Relaxed structures from a DFT study of SiH4 adsorbed on Mo(110) precovered with 3.6 Br per nm²

They can include metastable forms and reference structures, such as a clean host or a free molecule. Learned potentials proposed many of the starting structures, and made any amorphous part.

A slab (Br4H4Mo64Si), relaxed in rev-vdW-DF2 with the first 32 atoms held:
73
Lattice="10.9074 0 0 -3.6358 10.2836 0 0 0 25" pbc="T T F"
Mo 0 0 6
Mo 2.727 0 6
Mo 5.454 0 6
Mo 8.181 0 6
Mo -0.909 2.571 6
Mo 1.818 2.571 6
Mo 4.545 2.571 6
Mo 7.272 2.571 6
Mo -1.818 5.142 6
Mo 0.909 5.142 6
Mo 3.636 5.142 6
Mo 6.363 5.142 6
Mo -2.727 7.713 6
Mo 0 7.713 6
Mo 2.727 7.713 6
Mo 5.454 7.713 6
Mo 0.909 1.285 8.226
Mo 3.636 1.285 8.226
Mo 6.363 1.285 8.226
Mo 9.089 1.285 8.226
Mo 0 3.856 8.226
Mo 2.727 3.856 8.226
Mo 5.454 3.856 8.226
Mo 8.181 3.856 8.226
Mo -0.909 6.427 8.226
Mo 1.818 6.427 8.226
Mo 4.545 6.427 8.226
Mo 7.272 6.427 8.226
Mo -1.818 8.998 8.226
Mo 0.909 8.998 8.226
Mo 3.636 8.998 8.226
Mo 6.363 8.998 8.226
Mo 4.528 2.568 10.438
Mo -0.006 7.709 10.428
Mo 2.737 0.003 10.467
Mo 5.491 0.013 10.458
Mo 8.183 0.014 10.464
Mo -0.888 2.574 10.456
Mo 1.813 2.568 10.467
Mo 7.272 2.577 10.483
Mo 0.901 5.134 10.468
Mo 3.641 5.147 10.456
Mo 6.355 5.141 10.47
Mo 9.078 5.121 10.453
Mo -2.722 7.707 10.453
Mo 2.719 7.708 10.482
Mo 5.446 7.724 10.474
Mo 7.268 10.268 10.452
Mo 0.905 1.294 12.642
Mo 3.66 1.266 12.61
Mo 6.291 1.328 12.594
Mo 9.101 1.254 12.626
Mo 2.767 3.823 12.61
Mo 8.266 3.821 12.611
Mo 5.412 3.876 12.647
Mo -0.87 6.408 12.63
Mo 4.557 6.426 12.622
Mo 1.821 6.463 12.648
Mo 7.212 6.452 12.616
Mo 0.894 9.041 12.621
Mo 6.394 8.96 12.617
Mo -0.052 3.885 12.653
Mo 3.664 8.991 12.718
Mo -1.902 9.055 12.67
H -1.099 6.434 14.441
H 0.753 9.366 14.402
Si -0.383 8.002 14.513
H -1.787 8.958 14.54
Br 7.609 0.567 14.741
Br 1.308 2.988 14.739
Br 6.935 4.716 14.717
Br 3.342 7.138 14.803
H -0.183 7.914 15.989

A slab (Br4H4Mo64Si), relaxed in rev-vdW-DF2 with the first 32 atoms held:
73
Lattice="10.9074 0 0 -3.6358 10.2836 0 0 0 25" pbc="T T F"
Mo 0 0 6
Mo 2.727 0 6
Mo 5.454 0 6
Mo 8.181 0 6
Mo -0.909 2.571 6
Mo 1.818 2.571 6
Mo 4.545 2.571 6
Mo 7.272 2.571 6
Mo -1.818 5.142 6
Mo 0.909 5.142 6
Mo 3.636 5.142 6
Mo 6.363 5.142 6
Mo -2.727 7.713 6
Mo 0 7.713 6
Mo 2.727 7.713 6
Mo 5.454 7.713 6
Mo 0.909 1.285 8.226
Mo 3.636 1.285 8.226
Mo 6.363 1.285 8.226
Mo 9.089 1.285 8.226
Mo 0 3.856 8.226
Mo 2.727 3.856 8.226
Mo 5.454 3.856 8.226
Mo 8.181 3.856 8.226
Mo -0.909 6.427 8.226
Mo 1.818 6.427 8.226
Mo 4.545 6.427 8.226
Mo 7.272 6.427 8.226
Mo -1.818 8.998 8.226
Mo 0.909 8.998 8.226
Mo 3.636 8.998 8.226
Mo 6.363 8.998 8.226
Mo 5.469 0 10.43
Mo 4.538 2.552 10.447
Mo 9.087 5.143 10.415
Mo -0.012 7.723 10.441
Mo -3.626 10.27 10.431
Mo -0.905 2.569 10.473
Mo 1.818 2.568 10.466
Mo 7.265 2.575 10.466
Mo 0.907 5.142 10.478
Mo 3.653 5.145 10.458
Mo 6.369 5.139 10.476
Mo -2.72 7.71 10.462
Mo 2.709 7.71 10.461
Mo 5.457 7.716 10.484
Mo -0.896 10.282 10.473
Mo 4.543 10.279 10.484
Mo 0.925 1.318 12.646
Mo 3.701 1.268 12.59
Mo 6.348 1.346 12.625
Mo 9.159 1.257 12.601
Mo 2.728 3.824 12.626
Mo 8.226 3.823 12.604
Mo -0.046 3.906 12.636
Mo 5.396 3.873 12.63
Mo -0.92 6.403 12.649
Mo 1.835 6.417 12.611
Mo 7.267 6.375 12.619
Mo 4.462 6.45 12.62
Mo 0.958 8.992 12.655
Mo 3.624 9.009 12.668
Mo 6.37 8.98 12.672
Mo -1.922 9.086 12.657
H -1.319 6.513 14.422
H 0.736 9.321 14.433
Si -0.413 8.005 14.523
H -1.796 9.009 14.519
Br 7.841 2.227 14.721
Br 1.268 2.992 14.749
Br 5.782 5.489 14.732
Br 5 9.002 14.926
H -0.283 7.909 16.006

A slab (Br4H4Mo64Si), relaxed in rev-vdW-DF2 with the first 32 atoms held:
73
Lattice="10.9074 0 0 -3.6358 10.2836 0 0 0 25" pbc="T T F"
Mo 0 0 6
Mo 2.727 0 6
Mo 5.454 0 6
Mo 8.181 0 6
Mo -0.909 2.571 6
Mo 1.818 2.571 6
Mo 4.545 2.571 6
Mo 7.272 2.571 6
Mo -1.818 5.142 6
Mo 0.909 5.142 6
Mo 3.636 5.142 6
Mo 6.363 5.142 6
Mo -2.727 7.713 6
Mo 0 7.713 6
Mo 2.727 7.713 6
Mo 5.454 7.713 6
Mo 0.909 1.285 8.226
Mo 3.636 1.285 8.226
Mo 6.363 1.285 8.226
Mo 9.089 1.285 8.226
Mo 0 3.856 8.226
Mo 2.727 3.856 8.226
Mo 5.454 3.856 8.226
Mo 8.181 3.856 8.226
Mo -0.909 6.427 8.226
Mo 1.818 6.427 8.226
Mo 4.545 6.427 8.226
Mo 7.272 6.427 8.226
Mo -1.818 8.998 8.226
Mo 0.909 8.998 8.226
Mo 3.636 8.998 8.226
Mo 6.363 8.998 8.226
Mo 9.088 5.133 10.427
Mo -0.011 7.716 10.435
Mo 2.703 7.709 10.442
Mo 1.831 10.271 10.415
Mo 2.742 0.003 10.468
Mo 8.172 0.002 10.465
Mo -0.902 2.582 10.454
Mo 1.819 2.569 10.469
Mo 4.546 2.568 10.466
Mo 7.271 2.575 10.469
Mo 0.91 5.141 10.483
Mo 3.659 5.138 10.471
Mo 6.367 5.134 10.515
Mo -2.71 7.7 10.453
Mo 5.454 7.712 10.473
Mo 7.27 10.271 10.451
Mo 9.117 1.228 12.622
Mo 0.936 1.324 12.638
Mo 3.67 1.266 12.585
Mo 6.324 1.327 12.565
Mo 2.768 3.824 12.641
Mo 8.255 3.77 12.622
Mo 1.829 6.423 12.618
Mo 7.278 6.424 12.638
Mo 4.44 6.503 12.598
Mo 0.969 8.993 12.641
Mo 6.419 8.966 12.621
Mo -1.885 9.083 12.649
Mo -0.074 3.888 12.651
Mo -0.921 6.4 12.655
Mo 3.652 9.025 12.654
Mo 5.407 3.886 12.763
H -1.365 6.536 14.412
H 0.773 9.31 14.427
Si -0.387 8.002 14.516
H -1.756 9.035 14.509
Br 6.897 2.729 14.739
Br 1.258 3.005 14.747
Br 5.711 5.919 14.776
Br 5.164 9.808 14.769
H -0.265 7.905 15.999

A slab (Br4H4Mo64Si), relaxed in rev-vdW-DF2 with the first 32 atoms held:
73
Lattice="10.9074 0 0 -3.6358 10.2836 0 0 0 25" pbc="T T F"
Mo 0 0 6
Mo 2.727 0 6
Mo 5.454 0 6
Mo 8.181 0 6
Mo -0.909 2.571 6
Mo 1.818 2.571 6
Mo 4.545 2.571 6
Mo 7.272 2.571 6
Mo -1.818 5.142 6
Mo 0.909 5.142 6
Mo 3.636 5.142 6
Mo 6.363 5.142 6
Mo -2.727 7.713 6
Mo 0 7.713 6
Mo 2.727 7.713 6
Mo 5.454 7.713 6
Mo 0.909 1.285 8.226
Mo 3.636 1.285 8.226
Mo 6.363 1.285 8.226
Mo 9.089 1.285 8.226
Mo 0 3.856 8.226
Mo 2.727 3.856 8.226
Mo 5.454 3.856 8.226
Mo 8.181 3.856 8.226
Mo -0.909 6.427 8.226
Mo 1.818 6.427 8.226
Mo 4.545 6.427 8.226
Mo 7.272 6.427 8.226
Mo -1.818 8.998 8.226
Mo 0.909 8.998 8.226
Mo 3.636 8.998 8.226
Mo 6.363 8.998 8.226
Mo -0.905 2.591 10.445
Mo 9.077 5.147 10.444
Mo -2.715 7.707 10.444
Mo 7.268 10.263 10.445
Mo 2.724 0.002 10.475
Mo 8.172 0.003 10.469
Mo 1.826 2.568 10.469
Mo 4.552 2.59 10.453
Mo 7.275 2.569 10.475
Mo 0.913 5.147 10.479
Mo 3.65 5.149 10.452
Mo 6.359 5.128 10.461
Mo 0.003 7.727 10.461
Mo 2.713 7.706 10.452
Mo 5.449 7.707 10.479
Mo 1.811 10.264 10.453
Mo 3.654 1.247 12.606
Mo 9.117 1.235 12.608
Mo 0.881 1.336 12.608
Mo 6.344 1.324 12.606
Mo 2.76 3.796 12.646
Mo 8.211 3.778 12.63
Mo -0.093 3.891 12.641
Mo 5.359 3.911 12.649
Mo 1.827 6.428 12.6
Mo 4.536 6.426 12.6
Mo 1.004 8.944 12.649
Mo 6.455 8.964 12.641
Mo -1.849 9.076 12.63
Mo 3.602 9.059 12.646
Mo -0.881 6.408 12.66
Mo 7.244 6.446 12.66
H -0.559 6.292 14.472
H 6.922 6.561 14.472
Br 1.226 3.011 14.741
Br 6.659 2.966 14.731
Br 5.136 9.844 14.741
Br -0.297 9.889 14.731
Si -2.272 6.427 14.832
H 8.593 5.237 15.745
H -2.23 7.616 15.746

A slab (Br4H4Mo64Si), relaxed in rev-vdW-DF2 with the first 32 atoms held:
73
Lattice="10.9074 0 0 -3.6358 10.2836 0 0 0 25" pbc="T T F"
Mo 0 0 6
Mo 2.727 0 6
Mo 5.454 0 6
Mo 8.181 0 6
Mo -0.909 2.571 6
Mo 1.818 2.571 6
Mo 4.545 2.571 6
Mo 7.272 2.571 6
Mo -1.818 5.142 6
Mo 0.909 5.142 6
Mo 3.636 5.142 6
Mo 6.363 5.142 6
Mo -2.727 7.713 6
Mo 0 7.713 6
Mo 2.727 7.713 6
Mo 5.454 7.713 6
Mo 0.909 1.285 8.226
Mo 3.636 1.285 8.226
Mo 6.363 1.285 8.226
Mo 9.089 1.285 8.226
Mo 0 3.856 8.226
Mo 2.727 3.856 8.226
Mo 5.454 3.856 8.226
Mo 8.181 3.856 8.226
Mo -0.909 6.427 8.226
Mo 1.818 6.427 8.226
Mo 4.545 6.427 8.226
Mo 7.272 6.427 8.226
Mo -1.818 8.998 8.226
Mo 0.909 8.998 8.226
Mo 3.636 8.998 8.226
Mo 6.363 8.998 8.226
Mo 5.484 0 10.417
Mo 1.811 2.564 10.446
Mo -1.809 5.127 10.414
Mo 0.006 7.724 10.444
Mo 0.021 0.007 10.456
Mo 2.745 0.011 10.466
Mo 4.543 2.567 10.475
Mo 7.276 2.566 10.466
Mo 9.994 2.571 10.47
Mo 3.631 5.135 10.477
Mo 6.359 5.146 10.482
Mo 0.908 5.155 10.468
Mo -2.717 7.704 10.469
Mo 2.742 7.697 10.507
Mo 5.461 7.716 10.468
Mo 4.538 10.272 10.455
Mo 3.583 1.327 12.603
Mo 9.133 1.271 12.6
Mo -0.057 3.827 12.611
Mo 2.762 3.832 12.616
Mo 5.434 3.881 12.639
Mo 8.138 3.854 12.61
Mo -0.887 6.372 12.638
Mo 7.302 6.399 12.588
Mo 0.941 8.988 12.64
Mo 3.6 9.048 12.641
Mo 6.385 8.962 12.625
Mo 6.43 1.25 12.654
Mo 0.972 1.264 12.657
Mo 4.591 6.381 12.723
Mo 1.749 6.467 12.673
Mo -1.905 9.041 12.692
H 4.913 0.371 13.672
H -1.084 6.472 14.481
Si -0.391 8.013 14.524
H -1.903 8.851 14.536
Br -0.326 2.158 14.759
Br 6.705 2.994 14.76
Br 2.923 5.38 14.767
Br 4.974 8.26 14.753
H -0.229 8.021 16.012

A slab (Br4H4Mo64Si), relaxed in rev-vdW-DF2 with the first 32 atoms held:
73
Lattice="10.9074 0 0 -3.6358 10.2836 0 0 0 25" pbc="T T F"
Mo 0 0 6
Mo 2.727 0 6
Mo 5.454 0 6
Mo 8.181 0 6
Mo -0.909 2.571 6
Mo 1.818 2.571 6
Mo 4.545 2.571 6
Mo 7.272 2.571 6
Mo -1.818 5.142 6
Mo 0.909 5.142 6
Mo 3.636 5.142 6
Mo 6.363 5.142 6
Mo -2.727 7.713 6
Mo 0 7.713 6
Mo 2.727 7.713 6
Mo 5.454 7.713 6
Mo 0.909 1.285 8.226
Mo 3.636 1.285 8.226
Mo 6.363 1.285 8.226
Mo 9.089 1.285 8.226
Mo 0 3.856 8.226
Mo 2.727 3.856 8.226
Mo 5.454 3.856 8.226
Mo 8.181 3.856 8.226
Mo -0.909 6.427 8.226
Mo 1.818 6.427 8.226
Mo 4.545 6.427 8.226
Mo 7.272 6.427 8.226
Mo -1.818 8.998 8.226
Mo 0.909 8.998 8.226
Mo 3.636 8.998 8.226
Mo 6.363 8.998 8.226
Mo -0.89 2.576 10.447
Mo 9.071 5.138 10.449
Mo -2.708 7.717 10.448
Mo 7.253 10.279 10.447
Mo 2.727 0.008 10.473
Mo 5.464 0.013 10.46
Mo 1.822 2.575 10.469
Mo 4.535 2.558 10.46
Mo 7.272 2.563 10.473
Mo 6.359 5.138 10.471
Mo 0.908 5.15 10.472
Mo 3.647 5.155 10.458
Mo 0.004 7.717 10.471
Mo 2.716 7.7 10.458
Mo 5.455 7.704 10.472
Mo 4.541 10.28 10.469
Mo 0.862 1.307 12.634
Mo 9.137 1.265 12.634
Mo 5.518 3.842 12.617
Mo 8.234 3.832 12.593
Mo -0.055 3.882 12.591
Mo 2.664 3.871 12.614
Mo 7.318 6.404 12.638
Mo -0.955 6.45 12.639
Mo -1.871 9.023 12.593
Mo 0.845 9.013 12.617
Mo 3.699 8.984 12.614
Mo 6.418 8.972 12.591
Mo 3.709 1.209 12.652
Mo 6.29 1.362 12.652
Mo 1.892 6.351 12.651
Mo 4.47 6.504 12.65
Br 7.644 0.405 14.713
Br 2.355 2.166 14.713
Br 5.803 5.558 14.718
Br 0.56 7.299 14.719
H 4.701 0.128 16.442
H 5.307 2.486 16.419
Si 5.006 1.315 17.291
H 6.187 1.02 18.152
H 3.829 1.624 18.152

A slab (Br4H4Mo64Si), relaxed in rev-vdW-DF2 with the first 32 atoms held:
73
Lattice="10.9074 0 0 -3.6358 10.2836 0 0 0 27.5" pbc="T T F"
Mo 0 0 6
Mo 2.727 0 6
Mo 5.454 0 6
Mo 8.181 0 6
Mo -0.909 2.571 6
Mo 1.818 2.571 6
Mo 4.545 2.571 6
Mo 7.272 2.571 6
Mo -1.818 5.142 6
Mo 0.909 5.142 6
Mo 3.636 5.142 6
Mo 6.363 5.142 6
Mo -2.727 7.713 6
Mo 0 7.713 6
Mo 2.727 7.713 6
Mo 5.454 7.713 6
Mo 0.909 1.285 8.226
Mo 3.636 1.285 8.226
Mo 6.363 1.285 8.226
Mo 9.089 1.285 8.226
Mo 0 3.856 8.226
Mo 2.727 3.856 8.226
Mo 5.454 3.856 8.226
Mo 8.181 3.856 8.226
Mo -0.909 6.427 8.226
Mo 1.818 6.427 8.226
Mo 4.545 6.427 8.226
Mo 7.272 6.427 8.226
Mo -1.818 8.998 8.226
Mo 0.909 8.998 8.226
Mo 3.636 8.998 8.226
Mo 6.363 8.998 8.226
Mo -0.89 2.574 10.449
Mo 9.071 5.138 10.449
Mo -2.709 7.716 10.449
Mo 7.253 10.28 10.449
Mo 2.726 0.006 10.473
Mo 5.462 0.012 10.46
Mo 1.824 2.574 10.472
Mo 4.536 2.559 10.459
Mo 7.272 2.564 10.472
Mo 0.908 5.149 10.473
Mo 6.357 5.139 10.471
Mo 3.644 5.155 10.459
Mo 0.005 7.716 10.471
Mo 2.718 7.701 10.459
Mo 5.454 7.706 10.472
Mo 4.54 10.28 10.471
Mo 0.862 1.31 12.641
Mo 9.137 1.263 12.641
Mo 5.516 3.84 12.619
Mo 8.233 3.833 12.591
Mo -0.051 3.882 12.593
Mo 2.666 3.872 12.619
Mo 7.319 6.405 12.64
Mo -0.956 6.451 12.641
Mo -1.871 9.024 12.593
Mo 0.846 9.013 12.619
Mo 3.698 8.982 12.619
Mo 6.414 8.975 12.592
Mo 3.712 1.206 12.657
Mo 6.287 1.364 12.656
Mo 1.894 6.348 12.656
Mo 4.469 6.506 12.655
Br 7.625 0.413 14.72
Br 2.376 2.157 14.721
Br 5.804 5.557 14.719
Br 0.558 7.297 14.719
H 6.558 3.004 17.043
H 4.786 1.362 17.321
Si 5.583 2.419 18.007
H 4.67 3.489 18.497
H 6.319 1.824 19.156
